Relaxed structures from a DFT study of gaseous i-C3F7; name: heptafluoroisopropyl radical

They can include metastable forms and fragments. An ion may have rearranged or come apart. Learned potentials proposed many of the starting structures.

The neutral form of the molecule with SMILES FC(F)(F)[C](F)C(F)(F)F (3 C and 7 F atoms, doublet), relaxed in ωB97X-D3(BJ):
10
pbc="F F F"
F 1.346 0.111 1.575
C 1.314 0.104 0.239
F 2.364 -0.582 -0.212
F 1.438 1.378 -0.177
C 0.036 -0.52 -0.267
F 0.134 -1.195 -1.396
C -1.333 0.044 0.001
F -1.721 0.861 -0.993
F -1.339 0.738 1.14
F -2.238 -0.938 0.088

The cation of the molecule with SMILES FC(F)(F)[C](F)C(F)(F)F (3 C and 7 F atoms, charge +1, singlet), relaxed in ωB97X-D3(BJ):
10
pbc="F F F"
F 0.403 -0.481 1.835
C 1.138 -0.241 0.778
F 2.069 -1.143 0.613
F 1.64 0.985 0.794
C 0.209 -0.211 -0.488
F 0.661 -0.664 -1.542
C -1.255 0.358 -0.506
F -1.585 0.671 -1.731
F -1.315 1.389 0.299
F -1.966 -0.664 -0.052

The anion of the molecule with SMILES FC(F)(F)[C](F)C(F)(F)F (3 C and 7 F atoms, charge -1, singlet), relaxed in ωB97X-D3(BJ):
10
pbc="F F F"
F 1.271 0.517 1.476
C 1.238 0.081 0.193
F 2.382 -0.638 -0.006
F 1.465 1.228 -0.564
C 0.037 -0.713 -0.107
F 0.117 -1.09 -1.481
C -1.253 -0.03 0.075
F -1.513 1.087 -0.715
F -1.44 0.409 1.344
F -2.305 -0.851 -0.215

The neutral form of the molecule with SMILES FC(F)(F)[C]C(F)(F)F (3 C and 6 F atoms, triplet), relaxed in ωB97X-D3(BJ):
9
pbc="F F F"
F 1.061 -1.643 -0.81
C 1.253 -0.515 -0.109
F 1.251 -0.843 1.194
F 2.463 -0.037 -0.42
C 0.202 0.494 -0.399
C -1.214 0.611 0.032
F -1.31 1.055 1.295
F -1.878 1.462 -0.757
F -1.829 -0.584 -0.025

The anion of the molecule with SMILES FC(F)(F)[C]C(F)(F)F (3 C and 6 F atoms, charge -1, doublet), relaxed in ωB97X-D3(BJ):
9
pbc="F F F"
F 0.898 -1.626 -0.751
C 1.144 -0.424 -0.119
F 1.13 -0.741 1.227
F 2.469 -0.181 -0.376
C 0.277 0.671 -0.555
C -1.078 0.584 -0.013
F -1.177 0.929 1.319
F -1.953 1.434 -0.639
F -1.71 -0.644 -0.094
